Relaxed structures from a DFT study of atomic H adsorbed on Ru(0001) precovered with 7.9 H per nm²

They can include metastable forms and reference structures, such as a clean host or a free molecule. Learned potentials proposed many of the starting structures, and made any amorphous part.

A slab (H8Ru64), relaxed in rev-vdW-DF2 with the first 32 atoms held:
72
Lattice="10.8425 0 0 -5.4212 9.3898 0 0 0 22.5" pbc="T T F"
Ru 0 1.565 6
Ru 2.711 1.565 6
Ru 5.421 1.565 6
Ru 8.132 1.565 6
Ru -1.355 3.912 6
Ru 1.355 3.912 6
Ru 4.066 3.912 6
Ru 6.777 3.912 6
Ru -2.711 6.26 6
Ru 0 6.26 6
Ru 2.711 6.26 6
Ru 5.421 6.26 6
Ru -4.066 8.607 6
Ru -1.355 8.607 6
Ru 1.355 8.607 6
Ru 4.066 8.607 6
Ru 1.355 0.783 8.138
Ru 4.066 0.783 8.138
Ru 6.777 0.783 8.138
Ru 9.487 0.783 8.138
Ru 0 3.13 8.138
Ru 2.711 3.13 8.138
Ru 5.421 3.13 8.138
Ru 8.132 3.13 8.138
Ru -1.355 5.477 8.138
Ru 1.355 5.477 8.138
Ru 4.066 5.477 8.138
Ru 6.777 5.477 8.138
Ru -2.711 7.825 8.138
Ru 0 7.825 8.138
Ru 2.711 7.825 8.138
Ru 5.421 7.825 8.138
Ru 0.006 1.559 10.26
Ru 2.716 1.562 10.267
Ru 5.43 1.563 10.253
Ru 8.129 1.567 10.253
Ru -1.35 3.91 10.268
Ru 1.363 3.91 10.26
Ru 4.072 3.909 10.278
Ru 6.782 3.905 10.253
Ru -2.702 6.258 10.253
Ru -0.002 6.261 10.253
Ru 2.717 6.254 10.26
Ru 5.426 6.257 10.267
Ru -4.06 8.604 10.278
Ru -1.349 8.601 10.253
Ru 1.36 8.604 10.268
Ru 4.074 8.605 10.26
Ru 4.071 0.779 12.35
Ru 6.784 0.793 12.342
Ru 9.491 0.78 12.324
Ru 0.017 3.12 12.341
Ru 8.126 3.118 12.342
Ru -1.348 5.488 12.342
Ru 1.359 5.475 12.324
Ru 6.782 5.474 12.35
Ru -0.006 7.813 12.342
Ru 2.728 7.815 12.341
Ru 1.335 0.816 12.367
Ru 2.671 3.13 12.367
Ru 5.463 3.106 12.354
Ru 4.046 5.511 12.367
Ru -2.669 7.801 12.354
Ru 5.382 7.825 12.367
H 10.803 0.025 13.434
H 4.091 2.325 13.394
H -1.34 3.903 13.402
H 2.669 4.717 13.434
H 5.455 4.684 13.396
H -4.039 7.02 13.395
H 1.371 8.598 13.402
H -2.679 9.379 13.393

A slab (H8Ru64), relaxed in rev-vdW-DF2 with the first 32 atoms held:
72
Lattice="10.8425 0 0 -5.4212 9.3898 0 0 0 22.5" pbc="T T F"
Ru 0 1.565 6
Ru 2.711 1.565 6
Ru 5.421 1.565 6
Ru 8.132 1.565 6
Ru -1.355 3.912 6
Ru 1.355 3.912 6
Ru 4.066 3.912 6
Ru 6.777 3.912 6
Ru -2.711 6.26 6
Ru 0 6.26 6
Ru 2.711 6.26 6
Ru 5.421 6.26 6
Ru -4.066 8.607 6
Ru -1.355 8.607 6
Ru 1.355 8.607 6
Ru 4.066 8.607 6
Ru 1.355 0.783 8.138
Ru 4.066 0.783 8.138
Ru 6.777 0.783 8.138
Ru 9.487 0.783 8.138
Ru 0 3.13 8.138
Ru 2.711 3.13 8.138
Ru 5.421 3.13 8.138
Ru 8.132 3.13 8.138
Ru -1.355 5.477 8.138
Ru 1.355 5.477 8.138
Ru 4.066 5.477 8.138
Ru 6.777 5.477 8.138
Ru -2.711 7.825 8.138
Ru 0 7.825 8.138
Ru 2.711 7.825 8.138
Ru 5.421 7.825 8.138
Ru 5.425 1.562 10.242
Ru -1.351 8.606 10.243
Ru 0.01 1.566 10.255
Ru 2.717 1.562 10.287
Ru 8.137 1.559 10.272
Ru -1.356 3.913 10.256
Ru 1.36 3.903 10.255
Ru 4.071 3.91 10.266
Ru 6.784 3.909 10.255
Ru -2.704 6.255 10.255
Ru 0.007 6.258 10.272
Ru 2.715 6.255 10.262
Ru 5.424 6.258 10.277
Ru -4.061 8.604 10.266
Ru 1.354 8.608 10.27
Ru 4.072 8.606 10.262
Ru 6.775 0.807 12.339
Ru 9.505 0.794 12.336
Ru -0.011 3.136 12.329
Ru 8.138 3.132 12.315
Ru -1.354 5.472 12.315
Ru 1.355 5.456 12.336
Ru -0.022 7.814 12.339
Ru 1.316 0.78 12.368
Ru 4.109 0.757 12.354
Ru 5.442 3.12 12.351
Ru 2.694 3.165 12.368
Ru 4.046 5.471 12.364
Ru 6.812 5.457 12.356
Ru -2.691 7.811 12.352
Ru 2.716 7.822 12.388
Ru 5.417 7.846 12.364
H 8.123 0.033 13.404
H 4.096 2.333 13.389
H 1.315 2.37 13.424
H 5.449 4.662 13.4
H -4.022 7.035 13.4
H 1.324 7.032 13.404
H 4.051 7.051 13.434
H -2.685 9.372 13.388

A slab (H8Ru64), relaxed in rev-vdW-DF2 with the first 32 atoms held:
72
Lattice="10.8425 0 0 -5.4212 9.3898 0 0 0 22.5" pbc="T T F"
Ru 0 1.565 6
Ru 2.711 1.565 6
Ru 5.421 1.565 6
Ru 8.132 1.565 6
Ru -1.355 3.912 6
Ru 1.355 3.912 6
Ru 4.066 3.912 6
Ru 6.777 3.912 6
Ru -2.711 6.26 6
Ru 0 6.26 6
Ru 2.711 6.26 6
Ru 5.421 6.26 6
Ru -4.066 8.607 6
Ru -1.355 8.607 6
Ru 1.355 8.607 6
Ru 4.066 8.607 6
Ru 1.355 0.783 8.138
Ru 4.066 0.783 8.138
Ru 6.777 0.783 8.138
Ru 9.487 0.783 8.138
Ru 0 3.13 8.138
Ru 2.711 3.13 8.138
Ru 5.421 3.13 8.138
Ru 8.132 3.13 8.138
Ru -1.355 5.477 8.138
Ru 1.355 5.477 8.138
Ru 4.066 5.477 8.138
Ru 6.777 5.477 8.138
Ru -2.711 7.825 8.138
Ru 0 7.825 8.138
Ru 2.711 7.825 8.138
Ru 5.421 7.825 8.138
Ru -2.699 6.255 10.247
Ru 0.006 1.562 10.266
Ru 2.716 1.562 10.274
Ru 5.428 1.564 10.255
Ru 8.13 1.564 10.253
Ru -1.352 3.911 10.259
Ru 1.363 3.908 10.266
Ru 4.072 3.911 10.275
Ru 6.785 3.912 10.263
Ru 0.001 6.26 10.254
Ru 2.715 6.253 10.258
Ru 5.43 6.252 10.257
Ru -4.062 8.601 10.269
Ru -1.354 8.6 10.26
Ru 1.358 8.606 10.266
Ru 4.074 8.604 10.264
Ru 6.784 0.794 12.342
Ru 9.474 0.769 12.328
Ru 8.128 3.111 12.341
Ru -1.35 5.493 12.337
Ru 1.361 5.488 12.328
Ru 6.782 5.492 12.327
Ru -2.689 7.8 12.327
Ru -0.003 7.816 12.341
Ru 2.721 7.821 12.341
Ru 5.397 7.814 12.336
Ru 1.337 0.772 12.393
Ru 4.085 0.769 12.356
Ru -0.01 3.136 12.357
Ru 2.692 3.142 12.395
Ru 5.458 3.108 12.355
Ru 4.064 5.519 12.363
H 1.34 2.35 13.436
H 4.102 2.337 13.403
H -1.366 3.92 13.418
H 2.703 4.733 13.428
H 5.458 4.717 13.397
H 1.367 8.603 13.404
H -2.695 9.35 13.402
H 5.398 9.369 13.428

A slab (H8Ru64), relaxed in rev-vdW-DF2 with the first 32 atoms held:
72
Lattice="10.8425 0 0 -5.4212 9.3898 0 0 0 22.5" pbc="T T F"
Ru 0 1.565 6
Ru 2.711 1.565 6
Ru 5.421 1.565 6
Ru 8.132 1.565 6
Ru -1.355 3.912 6
Ru 1.355 3.912 6
Ru 4.066 3.912 6
Ru 6.777 3.912 6
Ru -2.711 6.26 6
Ru 0 6.26 6
Ru 2.711 6.26 6
Ru 5.421 6.26 6
Ru -4.066 8.607 6
Ru -1.355 8.607 6
Ru 1.355 8.607 6
Ru 4.066 8.607 6
Ru 1.355 0.783 8.138
Ru 4.066 0.783 8.138
Ru 6.777 0.783 8.138
Ru 9.487 0.783 8.138
Ru 0 3.13 8.138
Ru 2.711 3.13 8.138
Ru 5.421 3.13 8.138
Ru 8.132 3.13 8.138
Ru -1.355 5.477 8.138
Ru 1.355 5.477 8.138
Ru 4.066 5.477 8.138
Ru 6.777 5.477 8.138
Ru -2.711 7.825 8.138
Ru 0 7.825 8.138
Ru 2.711 7.825 8.138
Ru 5.421 7.825 8.138
Ru 8.138 1.562 10.237
Ru 5.428 6.258 10.236
Ru 0 1.562 10.262
Ru 2.714 1.562 10.257
Ru 5.427 1.562 10.264
Ru -1.351 3.906 10.261
Ru 1.358 3.909 10.279
Ru 4.071 3.913 10.261
Ru 6.785 3.911 10.274
Ru -2.71 6.257 10.263
Ru 0.003 6.256 10.257
Ru 2.717 6.257 10.264
Ru -4.062 8.6 10.261
Ru -1.353 8.603 10.277
Ru 1.362 8.609 10.262
Ru 4.074 8.605 10.276
Ru 6.794 0.786 12.328
Ru 9.457 0.785 12.338
Ru 5.413 3.129 12.319
Ru 8.128 3.1 12.334
Ru 4.082 5.483 12.328
Ru 6.747 5.48 12.337
Ru 2.702 7.824 12.319
Ru 5.418 7.794 12.334
Ru 1.361 0.778 12.385
Ru 4.08 0.813 12.362
Ru -0.012 3.125 12.361
Ru 2.751 3.129 12.362
Ru -1.351 5.473 12.385
Ru 1.369 5.507 12.361
Ru -2.723 7.82 12.361
Ru 0.04 7.823 12.361
H 2.687 0.007 13.422
H 5.461 0.028 13.408
H 1.355 2.329 13.405
H -0.023 4.699 13.421
H 2.753 4.72 13.41
H 8.101 4.679 13.39
H -1.355 7.024 13.406
H 5.388 9.371 13.389

A slab (H9Ru64), relaxed in rev-vdW-DF2 with the first 32 atoms held:
73
Lattice="10.8425 0 0 -5.4212 9.3898 0 0 0 20" pbc="T T F"
Ru 0 1.565 6
Ru 2.711 1.565 6
Ru 5.421 1.565 6
Ru 8.132 1.565 6
Ru -1.355 3.912 6
Ru 1.355 3.912 6
Ru 4.066 3.912 6
Ru 6.777 3.912 6
Ru -2.711 6.26 6
Ru 0 6.26 6
Ru 2.711 6.26 6
Ru 5.421 6.26 6
Ru -4.066 8.607 6
Ru -1.355 8.607 6
Ru 1.355 8.607 6
Ru 4.066 8.607 6
Ru 1.355 0.783 8.138
Ru 4.066 0.783 8.138
Ru 6.777 0.783 8.138
Ru 9.487 0.783 8.138
Ru 0 3.13 8.138
Ru 2.711 3.13 8.138
Ru 5.421 3.13 8.138
Ru 8.132 3.13 8.138
Ru -1.355 5.477 8.138
Ru 1.355 5.477 8.138
Ru 4.066 5.477 8.138
Ru 6.777 5.477 8.138
Ru -2.711 7.825 8.138
Ru 0 7.825 8.138
Ru 2.711 7.825 8.138
Ru 5.421 7.825 8.138
Ru 0.007 1.557 10.252
Ru 2.712 1.564 10.258
Ru 5.429 1.561 10.265
Ru 8.139 1.565 10.274
Ru -1.348 3.908 10.263
Ru 1.365 3.911 10.252
Ru 4.066 3.914 10.253
Ru 6.783 3.906 10.259
Ru -2.701 6.258 10.258
Ru 0.004 6.254 10.273
Ru 2.716 6.255 10.252
Ru 5.426 6.258 10.269
Ru -4.068 8.607 10.253
Ru -1.348 8.603 10.265
Ru 1.359 8.605 10.273
Ru 4.074 8.605 10.252
Ru 1.354 0.769 12.338
Ru 9.523 0.757 12.35
Ru 0.006 3.127 12.348
Ru 2.722 3.138 12.338
Ru 5.426 3.142 12.324
Ru 1.396 5.459 12.35
Ru 4.061 5.467 12.341
Ru 6.792 5.469 12.339
Ru -2.718 7.815 12.324
Ru 5.428 7.834 12.341
Ru 4.057 0.788 12.354
Ru 6.756 0.797 12.39
Ru 8.114 3.165 12.364
Ru -1.394 5.476 12.364
Ru -0.022 7.835 12.391
Ru 2.73 7.814 12.351
H 5.407 0.008 13.443
H 2.709 1.566 13.422
H -1.317 2.339 13.391
H 6.765 2.385 13.434
H 0.027 4.666 13.391
H 5.435 6.252 13.399
H -1.394 7.034 13.434
H 1.388 7.014 13.398
H 2.751 9.376 13.398

A slab (H9Ru64), relaxed in rev-vdW-DF2 with the first 32 atoms held:
73
Lattice="10.8425 0 0 -5.4212 9.3898 0 0 0 20" pbc="T T F"
Ru 0 1.565 6
Ru 2.711 1.565 6
Ru 5.421 1.565 6
Ru 8.132 1.565 6
Ru -1.355 3.912 6
Ru 1.355 3.912 6
Ru 4.066 3.912 6
Ru 6.777 3.912 6
Ru -2.711 6.26 6
Ru 0 6.26 6
Ru 2.711 6.26 6
Ru 5.421 6.26 6
Ru -4.066 8.607 6
Ru -1.355 8.607 6
Ru 1.355 8.607 6
Ru 4.066 8.607 6
Ru 1.355 0.783 8.138
Ru 4.066 0.783 8.138
Ru 6.777 0.783 8.138
Ru 9.487 0.783 8.138
Ru 0 3.13 8.138
Ru 2.711 3.13 8.138
Ru 5.421 3.13 8.138
Ru 8.132 3.13 8.138
Ru -1.355 5.477 8.138
Ru 1.355 5.477 8.138
Ru 4.066 5.477 8.138
Ru 6.777 5.477 8.138
Ru -2.711 7.825 8.138
Ru 0 7.825 8.138
Ru 2.711 7.825 8.138
Ru 5.421 7.825 8.138
Ru 0.002 1.564 10.248
Ru 5.426 1.561 10.243
Ru -2.702 6.26 10.249
Ru 2.713 1.556 10.26
Ru 8.138 1.561 10.272
Ru -1.349 3.906 10.271
Ru 1.365 3.913 10.269
Ru 4.072 3.908 10.265
Ru 6.781 3.914 10.256
Ru 0.005 6.257 10.269
Ru 2.718 6.255 10.256
Ru 5.432 6.26 10.27
Ru -4.06 8.611 10.253
Ru -1.349 8.602 10.277
Ru 1.364 8.607 10.252
Ru 4.072 8.596 10.269
Ru 1.354 0.79 12.326
Ru 2.7 3.112 12.332
Ru 8.126 3.147 12.337
Ru 6.801 5.462 12.332
Ru 0.025 7.816 12.334
Ru 5.442 7.834 12.337
Ru 4.069 0.798 12.358
Ru 6.761 0.778 12.355
Ru 9.498 0.778 12.354
Ru 0.011 3.119 12.357
Ru 5.443 3.118 12.353
Ru -1.367 5.479 12.357
Ru 1.359 5.475 12.36
Ru 4.078 5.475 12.385
Ru -2.725 7.82 12.355
Ru 2.697 7.831 12.354
H 2.687 0.011 13.413
H -1.33 2.334 13.412
H -0.005 4.697 13.402
H 2.719 4.694 13.415
H 5.441 4.689 13.419
H -1.38 7.04 13.41
H 4.066 7.047 13.405
H 2.691 9.384 13.417
H 5.428 1.561 13.453

A slab (H9Ru64), relaxed in rev-vdW-DF2 with the first 32 atoms held:
73
Lattice="10.8425 0 0 -5.4212 9.3898 0 0 0 20" pbc="T T F"
Ru 0 1.565 6
Ru 2.711 1.565 6
Ru 5.421 1.565 6
Ru 8.132 1.565 6
Ru -1.355 3.912 6
Ru 1.355 3.912 6
Ru 4.066 3.912 6
Ru 6.777 3.912 6
Ru -2.711 6.26 6
Ru 0 6.26 6
Ru 2.711 6.26 6
Ru 5.421 6.26 6
Ru -4.066 8.607 6
Ru -1.355 8.607 6
Ru 1.355 8.607 6
Ru 4.066 8.607 6
Ru 1.355 0.783 8.138
Ru 4.066 0.783 8.138
Ru 6.777 0.783 8.138
Ru 9.487 0.783 8.138
Ru 0 3.13 8.138
Ru 2.711 3.13 8.138
Ru 5.421 3.13 8.138
Ru 8.132 3.13 8.138
Ru -1.355 5.477 8.138
Ru 1.355 5.477 8.138
Ru 4.066 5.477 8.138
Ru 6.777 5.477 8.138
Ru -2.711 7.825 8.138
Ru 0 7.825 8.138
Ru 2.711 7.825 8.138
Ru 5.421 7.825 8.138
Ru 0.005 1.559 10.251
Ru 2.71 1.565 10.261
Ru 5.429 1.562 10.261
Ru 8.136 1.562 10.269
Ru -1.352 3.91 10.27
Ru 1.363 3.912 10.251
Ru 4.067 3.913 10.257
Ru 6.783 3.908 10.271
Ru -2.704 6.257 10.271
Ru 0.004 6.257 10.269
Ru 2.719 6.256 10.255
Ru 5.422 6.259 10.259
Ru -4.066 8.606 10.257
Ru -1.349 8.602 10.261
Ru 1.361 8.604 10.269
Ru 4.074 8.602 10.255
Ru 1.354 0.77 12.338
Ru 0.019 3.119 12.346
Ru 2.721 3.137 12.338
Ru 5.41 3.149 12.33
Ru 4.077 5.466 12.312
Ru 6.754 5.491 12.334
Ru -2.733 7.825 12.33
Ru 5.436 7.821 12.312
Ru 4.055 0.789 12.353
Ru 6.755 0.793 12.387
Ru 9.522 0.763 12.35
Ru 8.112 3.141 12.395
Ru -1.376 5.489 12.395
Ru 1.389 5.457 12.35
Ru -0.02 7.839 12.387
Ru 2.743 7.806 12.354
H 5.411 0.006 13.444
H 2.715 1.563 13.424
H -1.314 2.322 13.4
H 6.766 2.358 13.433
H 0.043 4.671 13.4
H 8.117 4.704 13.431
H -1.369 7.046 13.433
H 1.393 7.017 13.395
H 2.752 9.37 13.395

A slab (H9Ru64), relaxed in rev-vdW-DF2 with the first 32 atoms held:
73
Lattice="10.8425 0 0 -5.4212 9.3898 0 0 0 20" pbc="T T F"
Ru 0 1.565 6
Ru 2.711 1.565 6
Ru 5.421 1.565 6
Ru 8.132 1.565 6
Ru -1.355 3.912 6
Ru 1.355 3.912 6
Ru 4.066 3.912 6
Ru 6.777 3.912 6
Ru -2.711 6.26 6
Ru 0 6.26 6
Ru 2.711 6.26 6
Ru 5.421 6.26 6
Ru -4.066 8.607 6
Ru -1.355 8.607 6
Ru 1.355 8.607 6
Ru 4.066 8.607 6
Ru 1.355 0.783 8.138
Ru 4.066 0.783 8.138
Ru 6.777 0.783 8.138
Ru 9.487 0.783 8.138
Ru 0 3.13 8.138
Ru 2.711 3.13 8.138
Ru 5.421 3.13 8.138
Ru 8.132 3.13 8.138
Ru -1.355 5.477 8.138
Ru 1.355 5.477 8.138
Ru 4.066 5.477 8.138
Ru 6.777 5.477 8.138
Ru -2.711 7.825 8.138
Ru 0 7.825 8.138
Ru 2.711 7.825 8.138
Ru 5.421 7.825 8.138
Ru 8.134 1.564 10.247
Ru 0.001 1.555 10.262
Ru 2.717 1.566 10.252
Ru 5.426 1.558 10.267
Ru -1.348 3.911 10.263
Ru 1.359 3.909 10.259
Ru 4.069 3.914 10.26
Ru 6.784 3.91 10.283
Ru -2.704 6.26 10.265
Ru 0.008 6.256 10.268
Ru 2.713 6.264 10.252
Ru 5.425 6.252 10.257
Ru -4.064 8.603 10.26
Ru -1.35 8.603 10.261
Ru 1.363 8.601 10.261
Ru 4.077 8.608 10.264
Ru 6.788 0.786 12.35
Ru 9.482 0.786 12.331
Ru 0.005 3.123 12.328
Ru 2.716 3.129 12.337
Ru 4.059 5.475 12.328
Ru -2.723 7.821 12.333
Ru 2.731 7.823 12.329
Ru 5.431 7.815 12.33
Ru 1.364 0.782 12.354
Ru 4.048 0.793 12.358
Ru 5.405 3.135 12.355
Ru 8.155 3.104 12.358
Ru -1.37 5.465 12.39
Ru 1.389 5.453 12.354
Ru 6.762 5.506 12.361
Ru 0.003 7.844 12.387
H 5.426 0.006 13.422
H 10.83 0.002 13.41
H 2.71 1.57 13.447
H 6.811 2.317 13.416
H -2.705 4.693 13.412
H 0.022 4.673 13.409
H 5.381 4.729 13.424
H -1.359 7.045 13.415
H 1.387 7.037 13.4

A slab (H9Ru64), relaxed in rev-vdW-DF2 with the first 32 atoms held:
73
Lattice="10.8425 0 0 -5.4212 9.3898 0 0 0 20" pbc="T T F"
Ru 0 1.565 6
Ru 2.711 1.565 6
Ru 5.421 1.565 6
Ru 8.132 1.565 6
Ru -1.355 3.912 6
Ru 1.355 3.912 6
Ru 4.066 3.912 6
Ru 6.777 3.912 6
Ru -2.711 6.26 6
Ru 0 6.26 6
Ru 2.711 6.26 6
Ru 5.421 6.26 6
Ru -4.066 8.607 6
Ru -1.355 8.607 6
Ru 1.355 8.607 6
Ru 4.066 8.607 6
Ru 1.355 0.783 8.138
Ru 4.066 0.783 8.138
Ru 6.777 0.783 8.138
Ru 9.487 0.783 8.138
Ru 0 3.13 8.138
Ru 2.711 3.13 8.138
Ru 5.421 3.13 8.138
Ru 8.132 3.13 8.138
Ru -1.355 5.477 8.138
Ru 1.355 5.477 8.138
Ru 4.066 5.477 8.138
Ru 6.777 5.477 8.138
Ru -2.711 7.825 8.138
Ru 0 7.825 8.138
Ru 2.711 7.825 8.138
Ru 5.421 7.825 8.138
Ru 0.002 1.555 10.26
Ru 2.713 1.563 10.256
Ru 5.428 1.561 10.268
Ru 8.135 1.559 10.254
Ru -1.346 3.912 10.26
Ru 1.359 3.908 10.257
Ru 4.066 3.911 10.254
Ru 6.783 3.91 10.272
Ru -2.703 6.258 10.264
Ru 0.007 6.256 10.268
Ru 2.717 6.258 10.262
Ru 5.425 6.259 10.261
Ru -4.063 8.605 10.253
Ru -1.349 8.601 10.261
Ru 1.363 8.6 10.263
Ru 4.075 8.607 10.252
Ru 9.479 0.763 12.331
Ru 2.733 3.147 12.338
Ru 5.409 3.137 12.331
Ru 8.119 3.127 12.348
Ru 4.065 5.458 12.338
Ru -2.718 7.832 12.328
Ru 2.728 7.837 12.329
Ru 5.426 7.827 12.335
Ru 1.362 0.766 12.371
Ru 4.055 0.791 12.353
Ru 6.788 0.789 12.353
Ru 0.002 3.127 12.352
Ru 1.389 5.45 12.351
Ru -1.371 5.468 12.387
Ru 6.76 5.485 12.362
Ru 0.001 7.845 12.389
H 5.427 0.006 13.425
H -0.007 1.526 13.411
H 2.725 1.562 13.426
H 6.806 2.332 13.421
H 0.017 4.677 13.418
H 8.131 4.691 13.427
H 5.406 6.263 13.428
H -1.364 7.045 13.414
H 1.388 7.036 13.396
